Relaxed surfaces of PClCd2 (I-42d)

Miller indices refer to the conventional cell with roughly a = 5.8 Å, c = 12.3 Å. A slab's termination, or an adsorbate's site, needn't be the most stable one. Unless it was free, the lattice is the bulk crystal's, which may come from another functional.

A (101) slab (12 Cd, 6 Cl and 6 P atoms), relaxed in r2SCAN+rVV10 with the first 10 atoms held:
24
Lattice="5.8902 0 0 -2.9451 6.9486 0 0 0 29.4592" pbc="T T F"
Cl 0 1.602 11.599
Cd 1.473 6.38 12.525
P 2.945 4.452 12.933
Cd 1.758 2.403 13.6
P 2.945 0.354 14.267
Cd -1.473 5.374 14.675
Cl 0 3.204 15.6
Cd 4.132 1.155 16.267
Cl 2.945 6.054 16.934
Cd 1.473 3.884 17.86
P 0.366 0.079 7.027
Cd 4.466 1.472 7.801
Cd 2.578 4.972 8.028
P 2.902 2.809 9.058
Cd 1.387 0.802 9.213
Cl 0.008 5.772 10.267
Cd 4.227 3.682 10.984
P 3.013 2.007 18.286
Cd -1.126 6.931 18.976
P -0.068 4.781 19.589
Cd 4.486 2.741 20.147
Cl 0.005 0.577 20.93
Cd 1.82 5.191 21.05
Cl 3.269 3.669 22.299

A (110) slab (12 Cd, 6 Cl and 6 P atoms), relaxed in r2SCAN+rVV10:
24
Lattice="7.5469 0 0 -2.9497 6.9466 0 0 0 25.1967" pbc="T T F"
P 6.08 3.232 6.826
Cl 3.628 0.186 7.692
Cd -1.212 5.504 7.666
Cd 4.051 3.035 8.134
Cd 0.075 2.703 8.685
Cl -2.919 6.873 9.257
P 2.193 3.563 9.607
Cd 1.948 6.019 9.82
Cl 5.884 3.511 11.371
Cd 3.203 2.469 11.589
P 3.658 0.055 11.711
Cd -1.624 6.174 11.664
P 7.432 0.055 13.486
Cd 2.15 6.174 13.533
Cd -0.57 2.469 13.608
Cl 2.111 3.511 13.825
Cd -1.825 6.019 15.377
P 5.966 3.563 15.59
Cl 0.855 6.873 15.94
Cd 3.848 2.703 16.512
Cd 0.277 3.035 17.063
Cl 7.401 0.186 17.505
Cd 2.561 5.504 17.531
P 2.307 3.232 18.371

A (101) slab (24 Cd, 12 Cl and 12 P atoms), relaxed in r2SCAN+rVV10 with the first 22 atoms held:
48
Lattice="7.5469 0 0 -2.9497 10.8464 0 0 0 30.3849" pbc="T T F"
Cl 5.248 4.173 11.858
Cl 0 9.596 11.858
Cd 1.749 1.168 12.525
Cd 4.048 6.592 12.525
Cl 6.723 0.349 13.192
Cl 1.475 5.772 13.192
Cd 5.3 2.552 14.118
Cd 0.051 7.975 14.118
P 2.95 1.948 14.526
P 5.248 7.372 14.526
Cd 1.526 3.841 15.192
Cd 3.825 9.264 15.192
P -0.824 3.548 15.859
P 1.475 8.971 15.859
Cd 3.224 0.233 16.267
Cd 5.523 5.656 16.267
Cl 2.95 5.147 17.193
Cl -2.299 10.57 17.193
Cd -0.549 2.143 17.86
Cd 1.749 7.566 17.86
Cl 4.425 1.323 18.527
Cl -0.824 6.747 18.527
Cl -1.401 9.441 7.428
P -0.018 5.826 8.275
Cd 0.281 10.845 8.536
Cl 3.692 4.792 8.573
P 5.437 0.879 9.086
Cd 4.7 10.449 9.324
Cd 0.429 3.719 9.398
Cd 5.58 6.72 9.399
Cd 1.874 6.86 9.391
Cd 4.014 2.751 10.043
P 1.595 1.65 10.082
P 3.75 8.078 10.471
Cd 2.363 10.22 11.142
Cd -2.211 8.903 19.255
P 2.962 8.382 19.849
P 0.681 2.643 19.934
Cd 3.021 3.351 20.234
Cd 1.567 10.343 20.525
Cd -1.014 4.076 20.949
Cd 3.52 6.427 21.149
P -0.813 9.86 21.133
Cd 0.387 0.725 21.471
Cd -0.285 7.679 21.919
P 4.381 4.362 22.025
Cl 5.68 0.662 22.509
Cl 0.796 5.692 22.565

A (211) slab (16 Cd, 8 Cl and 8 P atoms), relaxed in r2SCAN+rVV10 with the first 13 atoms held:
32
Lattice="7.5469 0 0 0.6512 11.2215 0 0 0 25.3379" pbc="T T F"
Cd 6.449 3.34 10.985
Cl 0.651 9.676 11.057
Cd 5.625 10.713 11.255
P 6.723 5.677 11.702
Cd 4.373 6.402 11.774
P 5.248 1.679 12.347
Cd 2.898 2.254 12.794
Cl 4.425 8.903 12.991
Cl 2.95 4.904 13.636
Cd 1.852 9.79 13.564
Cd 0.377 5.942 13.833
P 1.475 0.906 14.28
Cd 6.672 1.631 14.352
P 1.186 2.187 7.179
Cd 2.912 0.779 8.164
Cd 6.772 1.008 8.237
Cd 2.275 4.056 8.575
Cl 4.997 3.07 8.679
P 5.428 10.486 8.731
Cd 4.283 8.322 8.845
P 2.981 6.376 9.597
Cd 0.817 7.114 10.551
Cl 1.464 2.721 10.779
P 0.774 8.08 15.011
Cl 6.697 4.071 15.393
Cd 4.624 5.597 15.621
Cd 6.143 8.585 16.082
Cl 5.235 0.075 16.227
Cd 2.686 0.278 16.28
Cd 2.541 8.063 16.716
P 4.671 7.159 17.474
Cl 2.489 10.325 18.217

A (102) slab (20 Cd, 10 Cl and 10 P atoms), relaxed in r2SCAN+rVV10 with the first 8 atoms held:
40
Lattice="5.8902 0 0 0 17.2399 0 0 0 23.3984" pbc="T T F"
Cd 1.473 0.338 11.491
P 2.945 2.298 11.699
Cd 1.758 4.452 11.699
P 2.945 6.607 11.699
Cl 2.945 10.917 11.699
Cd 1.187 13.072 11.699
Cl 2.945 15.227 11.699
Cd 1.473 8.567 11.908
P 3.308 10.849 6.808
P 3.652 6.202 7.072
Cd 2.81 8.506 7.068
Cl 3.085 15.25 7.361
Cl 2.882 2.257 7.537
Cd 1.847 4.841 7.899
Cd 1.535 12.024 7.917
Cd 1.786 17.22 8.026
Cd 4.352 10.881 9.09
Cd 4.764 14.986 9.392
Cd 4.049 6.706 9.487
Cl 0.042 4.28 9.559
Cl 0.044 8.68 9.638
P 5.859 12.805 9.579
P 5.81 17.223 9.557
Cd 4.424 1.997 9.758
Cd 4.424 6.908 13.641
Cl 0.044 0.225 13.76
Cl 0.042 4.625 13.839
P 5.81 8.921 13.842
P 5.859 13.34 13.82
Cd 4.049 2.199 13.912
Cd 4.764 11.159 14.006
Cd 4.352 15.264 14.308
Cd 1.786 8.925 15.373
Cd 1.847 4.064 15.5
Cd 1.535 14.121 15.482
Cl 2.882 6.648 15.862
Cl 3.085 10.895 16.037
Cd 2.81 0.399 16.331
P 3.652 2.703 16.326
P 3.308 15.295 16.591
